Relaxed structures: amorphous SiO2/HfO2 with an oxide layer of 50% Ti and 50% Y

Each slab has the added oxide between SiO2 below and HfO2 above. Learned potentials melted, quenched and relaxed it. DFT then relaxed only its middle, for up to 12 steps.

A slab (Hf24O110Si24Ti4Y4), relaxed in r2SCAN:
166
Lattice="10.5 0 0 0 10.5 0 0 0 29" pbc="T T F"
O 3.003 5.303 5.199
O 2.218 7.992 5.233
O 0.328 6.162 5.433
O 0.389 10.054 5.47
Si 1.937 6.441 5.737
O 3.007 0.001 5.762
O 3.948 2.685 5.753
O 8.006 0.011 5.891
Si 4.059 4.326 6.045
O 5.602 4.932 5.98
O 9.13 8.247 5.959
Si 1.809 9.397 5.995
O 8.254 5.712 6.197
Si 9.542 6.713 6.31
Si 9.46 9.825 6.253
Si 3.913 1.186 6.472
O 5.473 0.71 6.628
Si 6.841 5.403 6.977
Si 6.946 0.243 7.134
O 2.064 6.485 7.363
O 3.537 4.511 7.526
O 1.465 8.93 7.558
O 9.767 10.467 7.743
O 6.519 6.773 7.8
O 10.076 6.903 7.837
O 3.166 1.264 7.917
O 7.048 4.171 8.032
O 6.835 9.361 8.004
O 7.665 1.368 8.085
Si 1.074 7.456 8.198
Si 9.141 1.09 8.76
Si 6.793 7.977 8.859
O 10.055 2.446 8.995
Si 3.391 4.02 9.094
Si 3.85 1.103 9.354
O 1.766 4.091 9.445
O 5.441 0.677 9.562
Si 6.366 4.655 9.612
O 4.709 4.814 9.634
O 8.277 8.182 9.59
O 1.536 7.253 9.724
O 3.671 2.59 9.901
O 3.386 10.129 9.984
Si 0.475 3.273 10.071
O 5.684 8.437 10.059
O 8.845 0.325 10.165
O 6.835 6.113 10.169
Si 4.963 9.853 10.407
Si 9.007 9.264 10.542
O 9.97 4.372 10.707
O 0.118 9.097 10.726
O 6.756 3.556 10.758
Si 0.932 7.752 11.125
O 0.896 2.256 11.257
O 10.226 6.813 11.627
Si 9.77 5.328 11.983
O 8.313 8.953 12
O 5.113 10.114 12.001
Y 6.697 7.203 12.13
O 2.635 0.662 12.284
O 2.042 7.807 12.284
O 8.197 5.387 12.429
Ti 7.179 3.8 12.544
Si 1.216 1.382 12.579
O 4.639 7.222 12.641
O 0.031 0.3 12.906
Si 3.966 0.135 13.051
O 0.117 4.84 13.25
Si 3.323 7.779 13.306
O 8.375 2.638 13.407
Ti 9.303 9.593 13.5
O 5.982 4.26 13.683
O 1.381 2.26 13.942
O 3.479 9.312 13.871
O 4.419 1.216 14.122
O 7.971 0.085 14.25
O 7.262 7.545 14.328
O 10.117 8.391 14.482
Si 7.998 1.637 14.657
O 2.933 7.022 14.729
Hf 0.029 3.722 14.833
O 9.509 1.742 15.432
O 6.807 2.15 15.534
Y 3.017 1.403 15.665
Y 0.81 7.138 15.722
O 1.276 4.957 15.763
O 9.006 4.465 15.901
Y 5.762 3.952 15.973
O 5.359 6.246 15.993
Ti 6.857 7.707 15.982
O 1.105 0.016 16.309
Ti 3.96 7.323 16.345
O 5.187 8.782 16.313
O 1.155 2.53 16.437
Si 0.141 1.281 16.47
O 3.689 3.212 16.698
O 7.904 9.082 16.676
O 2.338 8.284 16.939
Hf 2.021 4.2 17.515
O 7.421 6.5 17.541
O 3.188 5.889 17.632
O 10.36 6.429 17.635
O 3.534 0.355 17.809
Hf 8.767 4.81 17.848
O 9.966 1.112 17.923
O 7.024 3.733 17.877
O 6.846 0.779 18.051
O 0.04 3.893 18.231
Hf 5.398 9.835 18.202
Hf 1.666 9.681 18.26
Hf 8.518 10.001 18.322
O 10.249 8.965 18.648
O 4.806 7.927 18.666
O 2.013 2.947 19.208
O 7.108 8.881 19.234
Hf 6.983 2.315 19.41
Hf 6.777 6.934 19.401
Hf 3.546 1.707 19.52
Hf 3.416 6.703 19.485
Hf 0.136 7.077 19.452
O 1.987 8.184 19.549
Hf 10.414 2.318 19.568
O 5.089 2.863 19.585
O 8.705 3.346 19.739
O 8.697 6.125 19.816
O 1.653 0.497 19.876
O 1.627 5.689 19.908
O 4.979 0.187 19.975
O 8.686 0.728 20
O 5.194 5.781 19.984
O 3.418 1.71 21.609
O 6.915 1.71 21.605
O 10.416 1.712 21.606
O 3.418 6.957 21.593
O 6.921 6.961 21.592
O 10.425 6.958 21.59
O 3.421 4.428 21.792
O 6.92 4.431 21.785
O 10.42 4.43 21.79
O 3.419 9.682 21.797
O 6.918 9.684 21.8
O 10.421 9.684 21.794
Hf 1.67 0.298 22.088
Hf 5.169 0.299 22.093
Hf 8.67 0.299 22.089
Hf 1.671 5.545 22.073
Hf 5.17 5.547 22.071
Hf 8.67 5.548 22.07
Hf 3.42 2.963 23.191
Hf 6.919 2.966 23.186
Hf 10.418 2.964 23.188
Hf 3.419 8.206 23.18
Hf 6.92 8.208 23.182
Hf 10.421 8.207 23.178
O 1.669 6.909 23.548
O 5.173 6.914 23.544
O 8.672 6.915 23.544
O 1.665 1.665 23.563
O 5.171 1.668 23.566
O 8.667 1.67 23.562
O 1.67 4.108 23.606
O 5.171 4.112 23.606
O 8.667 4.114 23.605
O 1.669 9.351 23.61
O 5.166 9.355 23.615
O 8.673 9.356 23.61

A slab (Hf24O110Si24Ti4Y4), relaxed in r2SCAN:
166
Lattice="10.5 0 0 0 10.5 0 0 0 29" pbc="T T F"
O 2.867 2.865 5.324
O 5.545 3.432 5.29
O 0.218 3.483 5.286
O 0.972 0.906 5.422
O 7.656 1.917 5.359
O 0.403 8.743 5.479
O 8.999 10.304 5.479
O 10.279 6.094 5.596
O 8.203 4.44 5.695
Si 1.363 2.436 5.813
Si 7.058 3.302 5.907
Si 9.795 4.607 6.046
O 2.228 7.192 6.009
Si 0.024 10.211 6
Si 7.805 0.562 6.224
Si 4.264 2.882 6.17
Si 0.621 7.326 6.219
O 6.435 10.212 6.22
O 4.045 9.175 6.469
O 4.459 1.349 6.699
Si 3.308 7.849 7.018
Si 5.028 10.358 7.002
O 4.31 6.599 7.307
O 1.403 2.57 7.434
O 4.238 3.925 7.427
O 6.815 3.069 7.478
O 0.079 10.281 7.638
O 10.083 4.404 7.658
O 8.265 0.832 7.769
O 2.075 5.135 7.839
O 0.199 7.421 7.804
Si 3.682 5.298 8.061
Si 1.043 3.939 8.234
O 2.537 8.238 8.406
O 5.268 10.115 8.581
Si 9.358 0.05 8.69
Si 6.293 2.9 9.008
O 9.095 8.998 9.208
O 4.914 2.052 9.283
Si 10.392 7.98 9.293
O 6.092 4.387 9.601
O 3.799 5.608 9.659
Si 4.569 0.548 9.787
O 0.75 3.997 9.815
O 3.047 10.464 9.801
O 9.701 1.044 9.897
Si 2.554 8.912 9.858
O 7.385 2.23 9.959
O 10.341 6.624 10.166
O 0.975 8.867 10.165
O 8.691 4.781 10.499
Si 10.278 5.069 10.583
O 3.523 8.005 10.817
Si 8.442 1.431 10.86
Ti 6.973 5.174 10.942
Si 4.276 6.55 10.905
O 5.918 6.692 10.894
O 7.798 0.101 11.441
O 4.887 0.558 11.408
O 8.929 2.42 12.046
O 0.356 4.895 12.094
O 3.911 5.805 12.325
O 6.4 4.396 12.508
Si 4.271 1.208 12.796
O 3.968 2.791 12.757
O 0.495 1.237 13.056
O 8.662 5.806 13.206
O 2.964 0.423 13.334
Y 7.225 10.039 13.344
Hf 4.758 4.445 13.441
Si 9.586 1.951 13.45
Si 10.03 4.988 13.453
O 6.165 8.081 13.795
Si 1.454 0.259 13.935
O 5.47 0.964 13.885
O 1.163 9.195 14.036
O 9.829 3.465 14.173
O 8.666 0.951 14.295
Hf 7.508 6.802 14.554
O 0.412 5.63 14.669
O 8.798 8.394 14.655
O 5.526 5.654 15.111
Y 0.851 7.68 15.438
O 1.188 0.856 15.457
Y 4.974 8.519 15.632
O 5.149 3.242 15.651
O 6.598 10.21 15.668
Ti 5.463 1.228 15.905
O 8.465 5.416 15.914
O 4.037 0.155 16.204
Ti 9.993 4.456 16.185
O 2.927 7.693 16.259
Si 5.301 4.689 16.449
O 7.005 7.649 16.375
Hf 8.353 9.447 16.369
O 1.54 3.216 16.761
Ti 0.482 1.642 16.912
O 9.55 2.959 17.064
O 9.242 0.56 17.182
O 3.896 5.12 17.192
O 10.086 8.415 17.182
O 0.034 5.699 17.415
O 6.279 1.426 17.56
O 6.368 4.886 17.658
Y 8.414 6.695 17.877
O 4.749 8.756 17.892
Hf 3.164 10.358 18.093
O 1.225 0.448 18.166
O 3.629 1.89 18.183
Hf 3.317 7.084 18.235
Hf 2.697 3.709 18.326
O 7.796 9.11 18.304
Hf 8.125 1.081 18.824
O 2.071 8.634 18.784
O 2.16 5.7 18.992
Hf 0.104 9.066 19.098
O 8.719 4.84 19.29
Hf 5.304 1.794 19.424
O 1.07 3.449 19.408
Hf 0.219 5.228 19.419
O 7.156 2.809 19.524
O 6.953 6.862 19.533
Hf 6.046 8.686 19.489
Hf 6.646 4.821 19.661
O 9.915 7.259 19.731
O 4.163 0.035 19.84
O 6.676 0.195 19.834
O 4.566 3.709 19.806
O 9.534 0.109 19.893
O 4.406 7.232 19.899
O 0.309 1.849 21.546
O 5.558 1.848 21.544
O 0.311 5.35 21.547
O 5.561 5.351 21.546
O 0.31 8.849 21.545
O 5.56 8.849 21.546
O 3.031 1.847 21.74
O 8.282 1.847 21.739
O 3.031 5.346 21.741
O 8.282 5.346 21.741
O 3.032 8.845 21.741
O 8.281 8.846 21.741
Hf 4.145 0.096 22.028
Hf 9.395 0.096 22.028
Hf 4.145 3.596 22.029
Hf 9.397 3.596 22.029
Hf 4.146 7.096 22.03
Hf 9.396 7.097 22.029
Hf 1.559 1.845 23.129
Hf 6.809 1.845 23.129
Hf 1.56 5.345 23.131
Hf 6.81 5.345 23.131
Hf 1.56 8.843 23.131
Hf 6.81 8.844 23.129
O 0.264 0.098 23.502
O 5.513 0.1 23.502
O 0.263 3.598 23.503
O 5.514 3.599 23.501
O 0.263 7.1 23.505
O 5.513 7.099 23.505
O 2.705 0.094 23.551
O 7.955 0.094 23.552
O 2.705 3.595 23.555
O 7.955 3.595 23.553
O 2.704 7.092 23.554
O 7.954 7.094 23.553

A slab (Hf24O110Si24Ti4Y4), relaxed in r2SCAN:
166
Lattice="10.5 0 0 0 10.5 0 0 0 29" pbc="T T F"
O 1.528 5.65 5.304
O 10.086 7.745 5.403
O 4.692 8.739 5.445
O 2.357 2.89 5.505
O 7.409 8.107 5.492
O 2.846 0.21 5.553
O 0.362 1.265 5.579
O 3.949 4.829 5.929
O 2.122 8.178 5.924
Si 0.961 7.053 5.985
O 8.904 10.155 5.973
Si 1.901 1.433 6.067
Si 2.369 4.428 6.059
Si 8.849 8.543 6.124
O 8.444 2.309 6.205
O 6.804 4.389 6.217
Si 3.306 9.261 6.151
Si 5.981 8.136 6.255
Si 9.491 1.085 6.425
Si 5.364 5.053 6.699
O 5.612 6.641 6.738
Si 8.04 3.655 7.028
O 9.398 4.539 7.28
O 1.598 4.3 7.514
O 0.579 6.617 7.502
O 6.166 9.104 7.563
O 1.927 1.31 7.7
O 8.875 8.168 7.698
O 3.611 9.394 7.751
O 9.86 1.13 8.012
Si 0.256 5.11 8.018
O 5.057 4.369 8.129
O 7.438 3.297 8.505
Si 4.966 9.235 8.642
Si 0.757 1.27 8.816
Si 6.205 4.097 9.216
Si 8.863 8.377 9.292
O 0.019 5.073 9.614
O 4.981 7.831 9.58
O 5.037 10.484 9.639
O 6.608 5.58 9.666
O 1.063 2.513 9.807
O 0.835 0.026 9.871
O 7.501 7.887 9.928
O 8.919 9.862 9.892
O 10.101 7.569 9.971
Si 6.223 7.027 10.268
O 5.521 3.337 10.438
Si 10.215 6.174 10.758
Si 10.097 10.324 10.898
O 3.068 9.627 11.245
Si 4.522 10.313 11.188
Y 2.233 2.636 11.54
O 9.511 1.16 11.635
O 8.848 5.9 11.575
O 4.323 1.453 11.658
O 6.96 1.561 11.657
Si 5.644 2.454 11.767
O 0.912 6.106 11.854
O 6.276 6.741 11.911
O 5.627 9.555 12.017
O 0.028 9.322 12.099
O 3.238 4.686 12.171
Si 8.204 1.153 12.591
Si 7.743 6.417 12.643
O 1.579 1.019 12.712
Ti 2.035 9.849 12.786
Si 1.956 5.406 12.859
O 5.662 3.312 13.121
O 7.986 10.238 13.323
O 1.323 4.008 13.547
O 8.14 7.74 13.456
O 7.539 5.206 13.685
O 8.363 2.232 13.797
O 3.629 9.862 13.839
O 2.499 6.387 14.013
Y 6.042 8.959 13.955
Hf 9.606 9.124 14.071
Y 4.439 5.01 14.248
O 1.116 9.09 14.27
Ti 7.252 3.616 14.445
O 3.003 2.154 14.697
Si 1.835 3.244 14.97
O 5.534 6.818 14.991
O 0.471 2.559 15.449
Hf 3.649 0.409 15.52
O 5.594 10.473 15.549
O 5.758 3.886 15.561
O 9.309 10.488 15.644
O 9.829 7.885 15.658
Y 1.622 7.573 15.771
O 2.651 4.354 15.861
Ti 9.384 1.915 15.969
O 8.2 3.443 15.982
O 2.966 9.206 16.388
Si 5.978 6.862 16.587
O 6.723 8.334 16.737
O 7.026 5.727 17.197
Ti 6.48 3.607 17.335
Hf 9.282 8.988 17.29
O 6.715 1.803 17.425
O 4.577 6.591 17.414
O 4.196 0.807 17.601
O 1.548 0.895 17.608
O 1.468 6.304 17.567
Hf 6.05 10.191 17.596
O 9.502 1.938 17.701
Hf 2.578 4.566 18.029
O 0.648 8.883 17.988
O 4.808 3.643 18.143
O 0.848 3.733 18.084
O 7.966 10.205 18.24
Hf 2.625 9.817 18.305
O 9.071 7.42 18.454
O 4.794 9.048 18.683
O 7.69 3.737 18.863
Hf 0.943 2.014 19.082
Hf 7.997 5.802 19.109
Hf 8.05 1.63 19.205
Hf 0.745 7.123 19.217
Hf 4.348 1.974 19.329
Hf 4.349 7.213 19.374
O 2.724 3.096 19.47
O 2.513 8.224 19.522
O 6.148 0.882 19.73
O 2.813 5.789 19.702
O 2.801 0.637 19.85
O 6.158 6.158 19.8
O 9.808 0.905 19.871
O 9.888 5.64 19.865
O 0.981 1.892 21.447
O 4.481 1.89 21.449
O 7.984 1.893 21.448
O 0.984 7.14 21.447
O 4.482 7.14 21.444
O 7.982 7.143 21.446
O 0.986 4.614 21.643
O 4.484 4.614 21.644
O 7.984 4.615 21.642
O 0.988 9.865 21.645
O 4.485 9.864 21.645
O 7.984 9.866 21.643
Hf 2.737 0.479 21.934
Hf 6.235 0.479 21.933
Hf 9.736 0.479 21.931
Hf 2.735 5.729 21.931
Hf 6.234 5.729 21.93
Hf 9.735 5.729 21.929
Hf 0.985 3.142 23.032
Hf 4.485 3.144 23.033
Hf 7.985 3.144 23.032
Hf 0.986 8.392 23.031
Hf 4.484 8.391 23.031
Hf 7.983 8.393 23.031
O 9.735 1.847 23.404
O 2.732 1.851 23.404
O 6.234 1.85 23.404
O 2.737 7.1 23.401
O 6.233 7.099 23.401
O 9.733 7.097 23.401
O 2.735 4.292 23.461
O 6.235 4.291 23.458
O 9.735 4.288 23.454
O 2.735 9.541 23.463
O 6.234 9.54 23.459
O 9.735 9.537 23.454

A slab (Hf24O110Si24Ti4Y4), relaxed in r2SCAN:
166
Lattice="10.5 0 0 0 10.5 0 0 0 29" pbc="T T F"
O 2.196 9.582 5.152
O 3.457 1.497 5.291
O 4.907 9.695 5.31
O 2.229 6.995 5.437
O 3.56 4.339 5.534
O 10.252 8.343 5.667
Si 3.481 10.419 5.722
Si 1.383 8.343 5.87
O 7.583 8.795 5.922
Si 3.714 2.834 6.221
Si 2.72 5.62 6.2
O 10.402 2.577 6.432
Si 6.082 9.27 6.387
O 9.355 0.16 6.507
O 1.267 4.969 6.521
Si 9.071 9.065 6.578
O 5.261 2.635 6.741
O 6.335 0.138 7.202
Si 0.986 3.529 7.195
Si 9.438 1.567 7.288
O 2.467 2.821 7.318
O 5.471 8.047 7.25
O 7.912 2.169 7.44
O 3.667 6.087 7.447
O 3.37 10.364 7.362
O 1.453 8.596 7.476
Si 6.341 1.71 7.557
O 9.073 8.654 8.166
Si 4.519 7.212 8.259
Si 2.511 9.425 8.38
O 0.241 3.894 8.569
O 10.253 1.353 8.681
O 9.43 6.233 8.907
O 3.45 8.221 8.97
O 6.05 1.78 9.155
O 5.434 6.463 9.369
Si 9.078 7.734 9.463
O 1.693 10.073 9.621
Si 10.082 4.878 9.681
Si 10.393 2.129 10.137
O 7.646 7.662 10.192
O 1.44 2.543 10.425
O 9.457 3.494 10.446
O 10.112 8.534 10.416
Si 5.359 1.466 10.563
O 4.061 2.415 10.609
O 0.543 5.65 10.713
Si 6.356 6.8 10.672
Si 0.482 9.871 10.732
O 4.971 10.363 10.699
O 10.147 0.756 11.011
Si 2.721 3 11.28
O 2.8 4.622 11.41
O 6.806 5.485 11.505
O 5.469 7.812 11.596
O 6.342 1.736 11.85
Si 1.614 5.611 11.929
Si 5.03 9.307 11.935
O 1.11 9.556 12.17
O 2.14 7.097 12.295
O 2.555 2.364 12.745
O 3.598 9.242 12.728
Si 2.096 8.576 12.948
Si 7.006 5.112 13.121
O 5.959 9.953 13.124
O 0.891 5 13.221
Si 6.214 1.078 13.331
O 7.833 3.777 13.536
O 5.491 4.817 13.681
O 7.801 6.42 13.717
O 4.747 1.509 13.953
Si 3.255 2.223 14.178
O 7.393 1.173 14.415
O 1.883 8.811 14.517
O 10.416 2.808 14.91
Ti 0.341 4.536 14.867
O 2.476 1.077 14.986
O 3.352 3.583 14.995
Y 3.978 9.904 15.027
Ti 8.656 7.094 15.219
O 8.364 8.884 15.172
O 10.435 6.965 15.348
Hf 8.149 3.005 15.401
Ti 5.091 4.347 15.424
O 4.045 7.7 15.524
O 9.114 4.897 15.558
O 6.223 3.091 15.915
O 6.222 5.783 15.939
Y 0.631 1.025 16.168
Hf 7.632 10.276 16.281
O 5.664 10.387 16.378
O 8.842 1.328 16.513
O 1.157 4.925 16.48
Y 1.774 7.933 16.53
Ti 4.975 6.788 16.716
O 3.937 5.2 16.986
O 3.231 9.779 17.11
O 8.467 7.007 17.204
O 6.212 8.031 17.432
O 0.526 9.65 17.393
Hf 9.737 5.443 17.495
O 1.067 2.453 17.681
O 8.256 3.95 17.727
Hf 2.438 4.163 17.972
O 3.754 2.679 18.093
Hf 4.927 9.484 18.083
O 0.53 7.018 18.178
O 3.875 7.594 18.258
O 7.647 9.808 18.325
Hf 7.652 7.714 18.935
O 0.458 4.515 18.963
O 6.128 5.92 19.248
O 5.303 0.497 19.367
Hf 0.537 9.644 19.366
O 9.767 0.731 19.52
Hf 0.419 2.394 19.542
Hf 7.483 4.384 19.5
O 2.639 5.647 19.533
O 8.879 5.973 19.517
O 1.953 0.676 19.642
Hf 3.715 1.675 19.705
Y 7.542 0.949 19.84
Hf 4.372 6.659 19.872
Hf 0.74 6.345 19.972
O 6.031 3.043 20.115
O 5.721 8.322 20.082
O 9.383 8.484 20.071
O 9.021 3.092 20.188
O 2.265 3.156 20.185
O 1.925 8.213 20.164
O 0.496 9.964 21.737
O 3.993 9.963 21.736
O 7.495 9.964 21.738
O 0.496 4.716 21.755
O 3.995 4.715 21.756
O 7.498 4.717 21.755
O 0.498 2.193 21.945
O 4 2.191 21.945
O 7.5 2.193 21.947
O 0.496 7.438 21.938
O 3.998 7.438 21.939
O 7.497 7.438 21.938
Hf 2.249 3.307 22.241
Hf 5.749 3.307 22.242
Hf 9.248 3.309 22.241
Hf 2.247 8.556 22.221
Hf 5.748 8.555 22.221
Hf 9.248 8.554 22.221
Hf 0.498 0.718 23.324
Hf 3.998 0.717 23.324
Hf 7.499 0.718 23.326
Hf 0.497 5.974 23.334
Hf 3.997 5.975 23.335
Hf 7.497 5.975 23.335
O 2.245 4.683 23.71
O 5.747 4.683 23.709
O 9.246 4.683 23.71
O 2.249 9.93 23.689
O 5.746 9.929 23.688
O 9.25 9.928 23.689
O 2.249 1.868 23.761
O 5.75 1.867 23.763
O 9.248 1.867 23.763
O 2.246 7.124 23.754
O 5.747 7.125 23.756
O 9.247 7.124 23.756

A slab (Hf24O110Si24Ti4Y4), relaxed in r2SCAN:
166
Lattice="10.5 0 0 0 10.5 0 0 0 29" pbc="T T F"
O 2.8 1.732 5.37
O 3.78 4.45 5.463
O 2.109 9.531 5.603
O 5.702 6.305 5.718
O 2.849 6.98 5.795
Si 4.111 5.93 6.114
Si 3.501 2.99 6.152
O 8.087 7.658 6.189
Si 2.239 0.499 6.301
Si 1.842 8.138 6.444
O 0.204 7.961 6.501
O 4.866 2.257 6.642
O 8.111 5.045 6.591
Si 7.133 6.383 6.59
O 0.777 1.049 6.728
O 9.102 10.183 6.706
O 8.94 2.442 7.015
Si 9.228 8.556 6.958
Si 9.775 1.052 7.315
O 2.535 3.349 7.417
O 3.264 0.193 7.582
Si 8.142 3.76 7.616
O 4.159 5.885 7.738
O 6.579 3.515 7.894
O 2.259 8.384 8.013
Si 5.511 2.351 8.117
O 6.653 6.576 8.133
O 4.837 8.443 8.146
O 8.918 8.432 8.549
Si 3.508 9.333 8.476
Si 5.133 6.892 8.581
O 6.283 1.079 8.762
O 9.939 0.973 8.935
Si 2.794 3.078 8.986
O 8.663 4.085 9.127
O 4.367 2.756 9.185
O 1.982 1.738 9.455
O 2.09 4.301 9.782
Si 8.333 8.245 10.048
O 7.111 9.377 10.014
O 3.38 9.726 10.023
Si 0.516 1.415 10.087
Si 6.658 0.416 10.217
O 5.199 6.836 10.178
O 8.042 6.619 10.25
Si 8.677 5.138 10.37
O 0.04 2.838 10.688
O 10.257 5.384 10.734
O 7.639 1.528 10.878
Si 0.861 4.214 10.856
O 5.407 0.271 11.289
O 0.699 0.392 11.336
O 9.105 8.62 11.383
O 7.895 4.249 11.485
Si 4.075 9.861 11.472
O 3.821 5.548 11.71
Si 4.784 6.848 11.739
Si 7.724 2.721 11.997
O 4.207 8.35 12.035
O 1.554 4.244 12.308
O 3.231 0.189 12.613
O 0.971 8.543 12.767
O 9.043 2.362 12.902
Si 2.905 4.897 12.87
O 5.86 6.694 12.943
Ti 1.382 10.224 12.913
O 6.467 2.636 12.98
Y 9.158 8.639 13.458
O 3.709 3.825 13.779
O 2.619 6.191 13.788
O 7.918 0.058 13.863
Y 4.836 1.941 13.995
O 10.439 0.435 14.081
Si 9 1.271 14.071
Si 6.364 6.687 14.509
O 7.16 5.27 14.611
Ti 1.53 7.52 14.583
O 7.333 8.012 14.713
O 10.279 7.33 14.932
O 1.83 9.382 14.899
O 8.581 2.04 15.462
O 5.588 0.674 15.644
Ti 7.603 3.825 15.633
O 1.521 4.35 15.583
O 5.258 6.692 15.697
O 5.724 3.258 15.768
O 9.274 4.712 15.849
Y 3.574 5.052 15.75
Hf 7.201 10.02 15.825
O 1.738 1.192 16.049
O 9.22 9.677 16.028
Ti 0.656 10.254 16.035
O 2.315 6.976 16.095
Si 0.245 4.549 16.454
Y 9.101 7.513 17.079
O 6.927 8.681 17.317
O 3.645 3.26 17.398
O 0.74 8.733 17.417
Hf 5.467 2.078 17.475
O 7.56 3.372 17.494
O 7.337 0.735 17.642
O 0.181 3.282 17.557
O 0.365 5.812 17.586
O 7.318 6.088 17.715
O 0.172 0.721 17.839
O 3.884 0.804 17.849
O 3.855 8.433 17.803
Hf 2.123 1.895 17.93
O 3.845 5.864 17.858
Hf 5.555 7.179 17.961
Hf 9.019 1.951 18.109
Hf 2.184 7.302 18.091
O 9.058 8.701 19.005
O 5.593 3.387 19.095
Hf 7.384 4.713 19.209
Hf 7.262 9.797 19.247
Hf 3.835 4.434 19.266
Hf 0.302 9.746 19.274
Hf 3.901 9.839 19.283
O 2.026 3.406 19.384
Hf 0.264 4.607 19.355
O 9.059 3.342 19.529
O 5.662 8.559 19.514
O 2.058 0.683 19.642
O 2.044 8.674 19.598
O 5.629 0.606 19.705
O 8.988 0.671 19.729
O 1.993 5.933 19.701
O 5.601 5.877 19.694
O 9.113 5.851 19.737
O 7.322 4.749 21.376
O 0.321 4.751 21.377
O 3.822 4.75 21.374
O 0.32 10.001 21.374
O 3.822 9.999 21.375
O 7.321 10 21.375
O 0.321 2.027 21.571
O 3.822 2.026 21.57
O 7.322 2.027 21.572
O 0.323 7.279 21.568
O 3.822 7.277 21.572
O 7.323 7.276 21.572
Hf 2.071 0.914 21.856
Hf 5.572 0.914 21.859
Hf 9.07 0.915 21.859
Hf 2.071 6.165 21.859
Hf 5.572 6.164 21.859
Hf 9.072 6.164 21.859
Hf 0.322 3.5 22.96
Hf 3.822 3.5 22.958
Hf 7.322 3.501 22.96
Hf 0.322 8.749 22.957
Hf 7.323 8.749 22.959
Hf 3.822 8.75 22.959
O 2.075 4.795 23.331
O 5.568 4.795 23.332
O 9.069 4.796 23.334
O 2.07 10.045 23.33
O 5.571 10.044 23.332
O 9.07 10.044 23.332
O 2.071 2.354 23.382
O 5.572 2.354 23.383
O 9.072 2.356 23.384
O 2.071 7.604 23.384
O 5.573 7.604 23.384
O 9.074 7.604 23.384
